Relaxed surfaces of Bi3S2Se (P-3m1)

Miller indices refer to the conventional cell with roughly a = 4.2 Å, c = 23.0 Å. A slab's termination, or an adsorbate's site, needn't be the most stable one. Unless it was free, the lattice is the bulk crystal's, which may come from another functional.

A (0001) slab (6 Bi, 4 S and 2 Se atoms), relaxed in r2SCAN+D4:
12
Lattice="4.1387 0 0 -2.0694 3.5842 0 0 0 34.9203" pbc="T T F"
S 0 2.389 7.228
Bi 0 0 8.575
Se 2.069 1.195 10.537
Bi 0 2.389 12.44
S 0 0 13.836
Bi 2.069 1.195 16.557
Bi 0 2.389 18.363
S 0 0 21.085
Bi 2.069 1.195 22.48
Se 0 2.389 24.383
Bi 0 0 26.346
S 2.069 1.195 27.692
